Relaxed structures from a DFT study of these cases:
- a full inhibitor layer of acetylacetone (enol) (bound by Hacac + OH* → C5H7O2* + H2O) on hydroxylated monoclinic ZrO2(-111), with 4.5 bridging OH per nm²
- an inhibitor layer of acetylacetone (enol) (bound by Hacac + OH* → C5H7O2* + H2O) on hydroxylated monoclinic ZrO2(-111), with 4.5 bridging OH per nm²

They can include metastable forms and reference structures, such as a clean host or a free molecule. Learned potentials proposed many of the starting structures, and made any amorphous part.

A slab (C15H30O81Zr36), relaxed in r2SCAN+rVV10 with the first 45 atoms held:
162
Lattice="11.9703 0 0 -4.9808 11.1149 0 0 0 30" pbc="T T F"
H 0.136 2.003 6.001
H 6.455 5.707 6.001
H 0.808 9.414 6
H 7.439 2.711 6.131
H 1.79 6.416 6.131
H -3.862 10.115 6.135
O -0.314 2.757 6.399
O 6.005 6.461 6.4
O 0.357 10.167 6.4
O 7.946 3.331 6.665
O 2.297 7.037 6.664
O -3.355 10.739 6.665
O 10.665 0.424 7.316
O 5.014 4.129 7.315
O -0.636 7.834 7.316
O 4.149 0.677 7.63
O 8.146 0.699 7.563
Zr 9.684 2.355 7.648
O -1.501 4.382 7.631
O 2.496 4.404 7.561
Zr 4.033 6.059 7.648
O -3.155 8.109 7.562
O 4.819 8.087 7.63
Zr -1.617 9.764 7.648
Zr 3.741 2.632 8.046
Zr -1.91 6.337 8.046
Zr 4.411 10.042 8.046
Zr 6.226 0.108 8.101
Zr 0.575 3.813 8.1
Zr 6.894 7.518 8.101
O 1.751 2.014 8.175
O 8.07 5.719 8.178
O 2.42 9.424 8.178
Zr 0.501 0.4 8.405
Zr 6.821 4.106 8.405
Zr 1.17 7.811 8.405
O 5.89 2.14 8.743
O 0.24 5.845 8.743
O 6.559 9.55 8.743
O -0.659 2.231 9.026
O 5.661 5.936 9.027
O 0.01 9.641 9.027
O 8.57 3.07 9.241
O 2.919 6.775 9.241
O -2.731 10.48 9.241
O 3.804 3.013 9.981
O -1.852 6.713 9.978
O 4.47 10.429 9.981
O 6.679 0.191 10.316
O 1.026 3.896 10.308
O 7.346 7.597 10.316
O 0.243 0.315 10.543
O 6.565 4.021 10.543
O 0.912 7.726 10.544
Zr 5.564 2.035 10.849
Zr -0.094 5.737 10.841
Zr 6.221 9.448 10.845
O 4.251 0.468 11.043
O -1.407 4.165 11.039
O 4.919 7.874 11.034
Zr -0.273 2.334 11.169
Zr 6.044 6.042 11.184
Zr 0.393 9.747 11.192
Zr 8.622 3.543 11.272
Zr 2.974 7.264 11.262
Zr -2.672 10.964 11.258
O 9.746 1.727 11.43
O 4.093 5.445 11.423
O -1.562 9.138 11.422
Zr 8.421 0.162 11.568
Zr 2.781 3.868 11.556
Zr -2.876 7.562 11.557
O 1.811 1.867 11.854
O 8.11 5.554 11.886
O 2.471 9.278 11.869
O 7.299 1.996 12.101
O 1.657 5.7 12.078
O -4.001 9.409 12.086
O 4.565 2.953 12.425
O -1.127 6.6 12.414
O 5.189 10.303 12.428
O -0.197 2.823 13.181
O 6.108 6.509 13.219
O 0.449 10.204 13.206
O 8.952 3.612 13.503
O 3.345 7.35 13.481
O -2.311 11.051 13.463
O 2.457 3.768 13.645
O -3.204 7.475 13.639
O 8.107 0.061 13.671
Zr 1.542 1.761 13.992
Zr 7.851 5.463 14.035
Zr 2.201 9.17 14.011
O 0.223 0.192 14.14
O 0.9 7.577 14.125
Zr 7.719 2.035 14.348
Zr 2.081 5.767 14.262
Zr -3.582 9.47 14.253
Zr 4.57 3.3 14.376
O 6.592 3.857 14.401
Zr -1.086 7.021 14.354
Zr 5.234 10.722 14.369
O 5.748 1.462 14.643
O 0.156 5.201 14.741
Zr -1.244 3.613 14.788
O 6.465 8.937 14.758
Zr -0.628 11.005 14.846
O 9.783 1.57 14.934
O 4.114 5.271 14.924
Zr 5.046 7.3 14.85
O -1.557 8.956 14.915
O 3.298 1.806 15.106
O -2.325 5.488 15.056
O 3.975 9.192 15.129
O 0.496 2.549 15.686
O 6.837 6.348 15.676
O 1.102 9.912 15.66
O -3.112 10.523 16.14
O 2.309 6.607 16.229
H 1.009 2.989 16.368
O 7.823 2.306 16.514
H 6.854 6.091 16.599
H 1.394 10.083 16.555
H 11.414 0.643 16.848
O -1.652 3.747 16.905
H -0.049 7.999 16.86
O 4.342 0.202 17.055
O 4.816 7.416 17.063
H -0.045 6.244 17.192
H 6.57 10.002 17.157
C -3.57 11.097 17.176
C 1.867 7.203 17.257
H 3.09 10.771 17.386
C 0.384 7.206 17.488
C 6.934 10.989 17.453
C 8.245 1.749 17.571
H 6.535 0.475 17.739
C 3.627 0.83 17.895
C 7.6 0.455 17.975
C 2.236 0.73 18.023
C 10.246 3.179 18.029
C 4.134 7.884 18.018
C 2.732 7.843 18.146
H 4.978 2.428 18.261
C 9.285 2.226 18.381
H 11.676 0.071 18.497
H 0.121 7.434 18.521
H 0.319 3.36 18.605
C 4.367 1.735 18.845
H 1.769 1.241 18.855
H 7.755 0.222 19.029
C -0.668 3.559 19.031
H 2.303 8.298 19.03
H 4.87 9.641 18.97
H 5.943 8.244 19.111
C 4.901 8.559 19.129
H -0.724 4.635 19.211
H 9.413 1.739 19.339
H 5.053 1.148 19.461
H 3.699 2.298 19.494
H -0.768 3.03 19.978
H 4.46 8.358 20.106
